Relaxed surfaces of V7Mg3Si5O20 (C2/m)

Miller indices refer to the conventional cell with roughly a = 19.4 Å, b = 5.7 Å, c = 14.3 Å, beta = 119.8°. A slab's termination, or an adsorbate's site, needn't be the most stable one. Unless it was free, the lattice is the bulk crystal's, which may come from another functional.

A (201) slab (12 Mg, 80 O, 20 Si and 28 V atoms, net moment 8 μB), relaxed in r2SCAN+U with the first 53 atoms held:
140
Lattice="5.6995 0 0 -2.8534 20.9659 0 0 0 25.918" pbc="T T F"
Si 0.024 1.19 10.854
O -0.035 5.779 10.946
O 2.849 5.806 11.042
O -1.493 16.237 11.044
O 1.514 16.259 11.07
V 4.24 4.219 11.269
V 1.407 4.255 11.298
V 0.042 14.75 11.272
O -0.009 2.69 11.54
O -1.501 13.275 11.515
O 1.513 13.252 11.493
O 2.818 2.696 11.681
Si 2.862 7.3 11.744
Mg -0.005 11.864 11.87
Si 2.867 16.427 11.994
O 0.031 0.063 12.057
O 2.858 0.071 12.2
O 1.517 10.469 12.233
O 4.205 10.455 12.237
V -1.41 19.473 12.441
V 0.042 8.973 12.473
V 1.455 19.505 12.472
O 1.507 7.463 12.666
O 4.198 7.492 12.698
O 2.868 17.92 12.696
O 0.027 17.947 12.795
Si 2.822 1.571 12.886
Mg -0.019 6.079 13.032
Si 2.859 10.646 13.18
O 2.835 15.274 13.174
O -0.016 15.311 13.349
O 1.471 4.641 13.373
O 4.193 4.646 13.356
V 1.391 13.727 13.546
Mg -0.019 3.201 13.599
V -1.458 13.742 13.613
O 1.477 1.767 13.824
O 4.163 1.788 13.82
O 2.839 12.159 13.852
O -0.02 12.185 13.972
Si 0.022 16.824 14.005
V 5.637 0.329 14.186
Si 2.837 4.826 14.296
O 2.834 9.5 14.375
O -0.035 9.549 14.539
O -1.369 19.857 14.534
O 1.313 19.833 14.561
V 1.38 7.964 14.707
Mg 2.847 18.428 14.746
V 4.229 7.929 14.785
O -1.323 17.023 14.936
O 2.816 6.344 14.955
O 1.36 17 14.955
Mg 2.883 13.76 7.469
Si -0.02 18.461 7.453
O 2.895 1.651 7.552
O -1.374 12.466 7.612
O 1.384 12.516 7.622
O -0.014 2.039 7.7
V 1.336 0.474 7.831
V 4.356 0.612 7.935
Mg 2.829 11.091 7.906
Si 0.025 3.599 8.243
O 1.554 9.585 8.158
O 0.014 19.995 8.157
O 2.76 20.011 8.306
O 4.075 9.602 8.388
V 2.704 8.255 8.543
Si -0.002 12.663 8.478
O -0.017 17.313 8.672
O 1.339 6.751 8.831
O 4.273 6.785 8.818
V -1.581 15.82 8.907
O 2.785 17.4 8.855
Mg 2.843 5.403 9.015
V 1.442 15.813 9.017
O 4.338 3.898 9.127
O -0.031 14.239 9.115
O 1.403 3.87 9.158
O 2.828 14.226 9.436
V 2.889 2.394 9.507
Si 2.805 18.882 9.497
Si -0.052 6.906 9.686
O 0.003 11.558 9.761
O 4.37 0.95 9.94
O 1.349 0.961 9.899
O 2.891 11.532 9.966
V -1.352 9.978 10.148
V 1.401 9.996 10.156
Mg -0.021 20.506 10.177
O -0.028 8.432 10.414
O -1.502 19.081 10.394
O 1.447 19.085 10.44
O 2.866 8.484 10.592
Si 2.865 13.062 10.592
Mg -0.019 17.635 10.732
O -0.023 6.375 15.123
Si -0.023 11.077 15.186
V 2.9 15.568 15.304
O 2.836 3.609 15.446
Si -0.036 20 15.483
O -0.021 3.666 15.645
O 1.367 14.133 15.619
O -1.332 14.106 15.674
V 1.377 2.132 15.945
Mg 2.844 12.703 15.861
V 4.27 2.131 15.971
O 2.824 0.584 16.094
O -1.363 11.28 16.129
O 1.338 11.277 16.115
O -0.029 0.661 16.235
Si -0.006 5.218 16.361
Mg 2.861 9.838 16.53
Si 0.031 14.347 16.586
O -0.044 18.869 16.617
O 1.381 8.411 16.809
O 4.321 8.41 16.868
O 2.829 18.925 16.86
V 2.865 6.831 17.008
V -1.395 17.382 17.009
V 1.327 17.421 17.055
O 1.371 5.381 17.212
O 4.322 5.378 17.221
O -0.012 15.836 17.227
O 2.819 15.87 17.428
Mg 2.84 4.038 17.542
Si 2.828 20.463 17.543
O 1.637 2.439 17.699
O 4.075 2.461 17.723
Si 0.018 8.662 17.741
O 0.073 13.224 17.781
O 2.816 13.205 17.891
V 2.834 0.872 18.124
V 1.314 11.652 18.122
V -1.353 11.758 18.182
O 0.012 10.2 18.342
O 2.778 10.599 18.405
O -1.532 20.713 18.374
O 1.485 20.701 18.373
Si 2.839 14.714 18.626

A (201) slab (12 Mg, 80 O, 20 Si and 28 V atoms, net moment 12 μB), relaxed in r2SCAN+U with the first 53 atoms held:
140
Lattice="5.6995 0 0 -2.8534 20.9659 0 0 0 25.9178" pbc="T T F"
O -0.035 9.549 10.965
O 1.313 19.833 10.987
O -1.369 19.857 10.959
V 1.38 7.964 11.133
V 4.229 7.929 11.211
Mg 2.847 18.428 11.172
O 2.816 6.344 11.381
O -1.323 17.023 11.361
O 1.36 17 11.381
O -0.017 6.393 11.542
Si -0.012 11.068 11.622
V 2.902 15.558 11.728
O 2.851 3.71 11.947
Si -0.034 20.034 11.914
O -0.002 3.735 12.064
O -1.329 14.104 12.114
O 1.355 14.123 12.078
V 4.27 2.142 12.342
V 1.422 2.179 12.334
Mg 2.844 12.691 12.318
O 1.356 11.244 12.542
O 2.835 0.582 12.571
O -1.366 11.253 12.564
O 0.005 0.618 12.742
Si 0.012 5.247 12.737
Mg 2.851 9.813 12.885
Si 0.021 14.321 13.032
O -0.039 18.911 13.124
O 1.357 8.402 13.223
O 4.364 8.424 13.248
O 2.846 18.937 13.22
V -1.463 17.351 13.447
V 2.892 6.916 13.45
V 1.403 17.387 13.476
O 1.349 5.44 13.694
O 4.363 5.418 13.671
O -0.013 15.821 13.718
O 2.815 15.827 13.86
Si 2.859 20.432 13.922
Mg 2.845 4.029 14.048
Si 0.018 8.592 14.172
O 0.028 13.195 14.235
O 1.355 2.621 14.416
O 4.367 2.635 14.411
O 2.855 13.202 14.378
V 1.44 11.639 14.619
V -1.394 11.671 14.65
V 2.892 1.138 14.652
O 1.504 20.595 14.844
O 0.019 10.086 14.875
O -1.505 20.624 14.876
O 2.877 10.113 14.973
Si 2.818 14.702 15.064
Si 0.01 1.18 7.289
O 0.066 5.293 7.513
O 1.534 16.144 7.542
O -1.481 16.156 7.548
O 2.845 5.695 7.574
V 4.197 4.134 7.735
V 1.533 4.245 7.796
V 0.027 15.02 7.796
O 0.024 2.687 8.026
O 2.773 2.669 8.138
Si 2.858 7.231 8.181
O 1.241 13.429 8.191
O -1.198 13.459 8.22
Mg 0.012 11.856 8.374
Si 2.874 16.396 8.374
O 0.024 0.021 8.485
O 2.861 0.057 8.691
O 1.485 10.517 8.697
O 4.233 10.517 8.699
V 0.021 9.066 8.905
V -1.333 19.439 8.86
V 1.388 19.476 8.912
O 1.468 7.469 9.068
O 4.225 7.485 9.101
O 2.866 17.934 9.056
Si 2.812 1.546 9.332
O 0.035 17.99 9.302
Mg -0.025 6.053 9.39
Si 2.858 10.675 9.554
O 2.869 15.232 9.681
O 1.491 4.61 9.8
O 4.191 4.616 9.791
O 0.012 15.309 9.824
V 1.459 13.767 9.949
V -1.435 13.758 9.969
Mg -0.02 3.19 10.055
O 1.465 1.756 10.281
O 4.166 1.786 10.262
O 2.858 12.227 10.271
Si 0.025 16.858 10.435
O 0 12.285 10.472
V 5.638 0.318 10.607
Si 2.849 4.818 10.732
O 2.833 9.52 10.792
Mg -0.032 19.221 15.184
Si 0.007 2.821 15.326
O -0.004 7.411 15.331
O 2.882 7.425 15.51
O -1.491 17.778 15.485
O 1.458 17.767 15.517
Mg -0.008 16.349 15.74
V 1.421 5.884 15.822
V 4.235 5.904 15.778
O -0.029 4.346 15.968
O -1.53 14.94 15.98
O 1.49 14.929 16.017
O 2.862 4.337 16.168
Si 2.906 8.97 16.221
V -0.048 13.493 16.41
Si 2.841 17.972 16.421
O -0.022 1.657 16.482
O 2.836 1.649 16.807
O -1.494 11.986 16.794
O 1.44 12.015 16.76
V 4.299 0.065 16.901
Mg 0.008 10.478 16.899
V 1.276 0.072 17.013
O 1.515 9.122 17.08
O 4.28 9.091 17.089
O 2.801 19.453 17.064
O -0.022 19.538 17.245
Si 2.863 3.224 17.446
V 0.153 7.629 17.382
O 4.47 6.273 17.534
O 2.91 16.845 17.612
Si 2.817 12.287 17.675
O 1.283 6.31 17.825
O -0.046 16.857 17.762
Mg 0.015 4.792 18.045
V -1.527 15.278 17.985
V 1.493 15.413 18.085
O 2.847 13.848 18.216
O 1.483 3.402 18.301
O 4.24 3.383 18.318
Mg 0.029 2.12 18.449
O -0.065 14.236 18.365
Si -0.05 18.392 18.465

A (001) slab (6 Mg, 40 O, 10 Si and 14 V atoms, net moment 2 μB), relaxed in r2SCAN+U with the first 22 atoms held:
70
Lattice="5.6995 0 0 2.85 9.7194 0 0 0 26.4493" pbc="T T F"
Si 2.865 4.371 11.347
O 4.208 7.482 11.549
O 7.22 7.468 11.544
O 2.836 2.74 11.633
O 5.669 2.684 11.791
V 5.745 8.816 12.236
O 2.851 5.192 12.785
O 1.351 0.423 12.931
O 5.704 5.143 12.894
O 4.36 0.428 12.974
Si 5.69 3.518 13.222
Mg 2.834 1.76 13.498
V 4.275 6.606 13.488
V 7.122 6.64 13.504
Si 0.016 0.014 13.814
O 1.346 3.107 14.085
O 4.324 3.121 14.074
O 2.858 8.106 14.084
O 5.688 8.034 14.243
Mg 2.834 4.415 14.744
O 5.702 0.803 15.264
O 2.818 0.767 15.358
Mg 2.842 7.861 7.552
O 4.315 9.075 7.913
O 7.066 9.077 7.916
O 5.696 4.503 7.962
O 2.856 4.118 8.05
Si 2.865 2.513 8.224
Mg 5.689 0.676 8.51
V 4.214 5.576 8.498
V 7.177 5.557 8.502
Si 5.689 8.709 8.733
O 1.452 2.062 9.009
O 5.701 7.054 9.039
O 4.248 2.063 9.065
O 2.854 7.002 9.332
V 5.721 3.461 9.77
O 5.671 9.537 10.195
O 2.834 9.505 10.393
O 1.528 4.814 10.473
O 4.202 4.811 10.466
Si 2.864 7.885 10.71
V 4.229 1.212 11.02
V 1.386 1.288 10.971
Mg 5.711 6.15 10.985
O 4.313 5.692 15.374
O 7.02 5.68 15.382
Si 5.684 8.866 15.662
V 1.386 2.222 16.022
V 4.272 2.213 15.993
V 2.795 7.081 15.973
Si 5.663 5.337 16.249
O 4.345 8.445 16.543
O 7.025 8.477 16.529
O 5.675 3.704 16.605
O 2.846 3.63 16.665
Mg 5.69 0.014 17.32
O 5.65 6.192 17.614
O 2.914 6.068 17.897
O 1.449 1.377 17.987
O 4.282 1.371 17.962
Si 2.885 4.417 18.142
V 7.101 7.452 18.361
V 4.413 7.588 18.405
V 5.745 3.035 18.527
Si 2.872 0.892 18.764
O 2.95 8.529 18.926
O 5.728 8.972 18.904
O 1.541 4.035 18.969
O 4.208 3.982 18.971

A (11-1) slab (12 Mg, 80 O, 20 Si and 28 V atoms, net moment 8 μB), relaxed in r2SCAN+U with the first 51 atoms held:
140
Lattice="10.1285 0 0 -1.6358 12.8782 0 0 0 25.0075" pbc="T T F"
V 3.364 3.754 10.637
O 7.561 5.434 10.839
O 1.911 12.004 10.947
O 2.531 5.651 11.042
O 6.849 11.943 10.99
Si -0.021 3.274 11.071
V 2.52 0.992 11.247
V 7.605 0.99 11.213
V 6.812 7.404 11.241
Si 3.464 11.588 11.308
O 1.549 2.901 11.41
O 6.754 2.918 11.399
O 0.967 9.282 11.391
O 6.077 9.411 11.513
V 0.098 11.202 11.711
O 5.86 0.027 11.945
O 0.196 6.564 12.013
O 0.764 0.167 12.079
O 5.103 6.461 12.054
Si 6.879 10.726 12.105
Mg 5.089 1.983 12.242
Mg -0.744 8.435 12.244
V 4.336 8.436 12.264
O 9.338 3.807 12.433
Si 1.753 6.159 12.405
O 3.45 10.365 12.414
O 4.343 3.93 12.55
O 8.436 10.306 12.458
V 8.484 5.741 12.735
O 2.544 7.486 13
O 3.45 1.038 13.132
O 8.582 1.107 13.097
Si 5.126 5.248 13.176
O 7.677 7.639 13.154
V 2.588 2.96 13.264
Mg 7.636 2.981 13.302
Mg 1.804 9.437 13.297
Si 0.011 0.687 13.448
O 1.77 4.931 13.516
O 6.699 4.857 13.518
O 6.129 11.244 13.477
O 1.028 11.386 13.613
V 6.792 0.212 13.848
O 0.819 2.007 14.02
O 5.922 2.131 14.147
O 0.143 8.505 14.145
O 5.338 8.516 14.143
Si 1.789 12.705 14.247
V -0.719 10.423 14.346
V 4.371 10.43 14.307
V 0.057 3.983 14.4
O 5.994 5.439 7.285
O 5.068 11.242 7.522
V -0.13 7.51 7.73
O -0.017 2.681 7.846
O 4.978 2.528 7.875
Si 6.765 6.713 7.897
O -0.925 9.217 7.873
V 4.587 4.38 7.966
Si 1.518 2.188 8.163
Mg 9.164 4.377 8.203
O 8.389 6.287 8.182
Mg 3.312 11.131 8.218
O 4.195 0.006 8.352
O 3.402 5.85 8.365
O 7.416 12.75 8.441
V 8.33 1.758 8.612
O 2.404 3.489 8.73
V 5.995 11.805 8.837
Si 4.981 1.311 8.927
O 7.548 3.625 8.943
O 1.874 9.979 8.896
O 6.943 10.077 9.003
V 1.75 5.421 9.099
V 0.884 11.881 9.071
Si 8.496 9.661 9.243
O 6.565 0.816 9.251
O 1.586 0.917 9.272
O 5.981 7.283 9.268
O 1.043 7.466 9.384
V 5.211 9.219 9.633
O -0.838 10.986 9.843
O 5.21 4.548 9.901
O 0.017 4.516 9.981
Si 1.814 8.804 10.023
O 4.288 11.072 9.996
Mg 10.095 0.003 10.137
Mg 4.263 6.428 10.098
V -0.74 6.45 10.107
Si 6.769 4.107 10.264
O 3.372 8.316 10.341
O 8.527 8.384 10.348
O 4.266 1.834 10.357
O 9.333 1.962 10.467
O 4.369 5.797 14.541
Si 6.889 8.128 14.509
O 3.338 12.309 14.645
O -1.559 12.369 14.575
O -0.701 5.949 14.674
V 3.487 7.714 14.903
O 7.671 9.438 15.125
O 8.466 3.023 15.181
O 3.504 3.053 15.187
O 2.615 9.642 15.237
Si 0.116 7.272 15.277
V 7.62 4.938 15.438
O 2.582 0.404 15.539
Si 5.088 2.645 15.509
Mg 2.605 5.003 15.495
Mg 6.916 11.412 15.487
O 1.674 6.859 15.647
O 6.831 6.88 15.602
O 7.734 0.486 15.802
V 1.618 2.282 15.882
O 5.833 3.993 16.064
O 1.096 3.953 16.164
Si 8.542 1.832 16.322
O 5.276 10.499 16.31
O 0.293 10.642 16.256
V 5.151 5.818 16.432
V 4.345 12.448 16.508
V -0.752 12.481 16.518
O -0.038 1.424 16.613
O 5.057 1.474 16.646
O -0.64 7.722 16.633
Si 1.87 10.202 16.648
O 4.539 7.899 16.83
V 8.699 9.648 16.969
O 3.58 5.46 17.186
O 7.986 11.528 17.169
O 2.591 11.567 17.212
Mg 3.539 0.465 17.261
Mg 7.841 7.052 17.356
Si 5.388 9.235 17.409
O 7.846 5.124 17.544
V 2.626 7.311 17.455
O 7.897 2.456 17.685
O 6.913 8.739 17.74
O 1.84 9.073 17.765
Si 7.473 3.834 18.5

A (100) slab (12 Mg, 80 O, 20 Si and 28 V atoms, net moment 10 μB), relaxed in r2SCAN+U with the first 72 atoms held:
140
Lattice="5.6995 0 0 -0.0034 14.3363 0 0 0 31.6471" pbc="T T F"
V 4.241 14.149 11.574
V 1.392 14.189 11.629
O 1.355 10.627 11.688
O 4.367 10.637 11.678
V 0.056 2.194 12.448
O 2.815 5.825 12.381
O -0.001 5.888 12.459
Si 0.013 7.539 12.502
V 2.892 9.364 12.499
Si 0.01 11.179 12.475
O 5.689 12.835 12.483
O 2.83 12.907 12.583
O 4.208 1.02 13.344
V 1.391 4.526 13.303
V 4.257 4.571 13.315
O 1.349 8.098 13.299
O 4.357 8.058 13.281
O 1.525 1.017 13.385
O 5.684 10.61 14.03
Si 2.874 1.585 14.139
Mg 5.694 14.141 14.138
O 2.841 3.234 14.165
Mg 2.831 6.937 14.172
O 2.815 10.72 14.16
Si 2.838 12.375 14.153
O 5.668 3.296 14.292
V 4.23 9.335 14.95
O 1.484 12.923 14.941
O 4.206 12.906 14.924
O 1.343 5.754 15.044
V 1.38 9.334 15.035
O 4.321 5.757 15.061
O 2.881 1.035 15.693
O 0.009 1.1 15.82
Si 5.671 2.749 15.847
Mg 2.831 4.529 15.846
Si 5.687 6.296 15.832
O 5.666 7.952 15.827
Mg 0.002 11.732 15.813
O 2.833 8.061 15.955
O 1.313 3.323 16.616
O 4.327 3.305 16.628
O 1.514 10.606 16.703
O 4.207 10.576 16.688
V 1.456 14.142 16.684
V 4.29 14.1 16.668
O 0.001 5.766 17.402
V 2.787 2.133 17.536
O 2.848 5.835 17.499
Si 2.862 7.491 17.509
V 0.042 9.306 17.493
Si 2.868 11.131 17.481
O 2.869 12.781 17.526
O 0.028 12.845 17.605
O 1.513 8.022 18.297
O 4.199 8.052 18.308
O 4.334 0.956 18.431
V 1.42 4.488 18.393
V 4.272 4.519 18.371
O 1.316 0.945 18.466
O 2.836 10.549 19.024
Si 5.669 1.501 19.235
O 5.685 3.151 19.229
Mg 5.695 6.902 19.199
O 5.684 10.653 19.17
Si 0.022 12.302 19.164
Mg 2.848 14.068 19.199
O 2.855 3.252 19.371
O 4.377 12.857 19.937
V 1.391 9.281 19.986
V 4.242 9.321 20.041
O 1.361 12.844 19.964
Si 2.855 7.836 7.235
O 2.859 6.19 7.542
Mg 5.692 9.544 7.452
O 0.021 5.806 7.618
Mg 2.855 2.305 7.73
O 4.352 1.209 8.249
V 1.531 4.792 8.191
V 4.2 4.797 8.203
O 1.415 8.33 8.219
O 4.258 8.352 8.189
O 1.372 1.199 8.26
Si 0.012 1.706 9.007
O 0.017 3.396 8.994
Si 0.009 12.361 8.969
V 2.874 14.216 9.037
V 5.691 7.115 9.114
O 5.668 10.587 9.183
O 2.875 3.512 9.297
O 2.835 10.404 9.416
O 1.355 12.93 9.876
O 4.344 12.902 9.851
O 1.495 5.833 10.023
O 4.209 5.83 10.038
V 1.402 9.318 9.971
V 4.282 9.396 9.993
O 5.686 1.129 10.581
O 2.84 1.2 10.741
Mg 0.01 4.571 10.738
Si 2.876 2.848 10.796
Si 2.848 6.36 10.815
O 2.869 8.02 10.811
Mg 2.831 11.8 10.784
O 5.694 8.142 10.963
O 1.519 3.392 11.546
O 4.225 3.384 11.572
O 1.51 5.774 20.031
O 4.222 5.766 20.028
O 0.033 0.981 20.809
Si 2.867 6.319 20.806
O 2.832 7.97 20.807
O 2.84 1.03 20.914
Si 2.848 2.697 20.905
V 0.047 4.503 20.882
O 5.688 8.052 20.91
V 2.84 11.59 20.854
O 1.526 3.229 21.724
O 4.178 3.254 21.72
O 1.402 10.464 21.74
O 4.316 10.497 21.784
V 1.345 13.999 21.794
V 4.343 14.057 21.754
O 2.798 12.901 22.213
O 2.886 5.682 22.283
O 5.612 5.813 22.515
Si 0.01 11.05 22.506
O 0.037 12.696 22.46
Si 5.668 7.529 22.576
Mg 2.815 8.848 22.719
Mg 5.68 2.154 22.771
V 4.161 4.582 23.347
V 1.44 4.659 23.307
O 1.314 7.907 23.298
O 4.368 8.017 23.309
O 1.469 0.971 23.445
O 4.181 0.999 23.466
Si 2.821 1.727 23.764
O 5.599 3.675 24.041
O 2.81 3.256 24.198
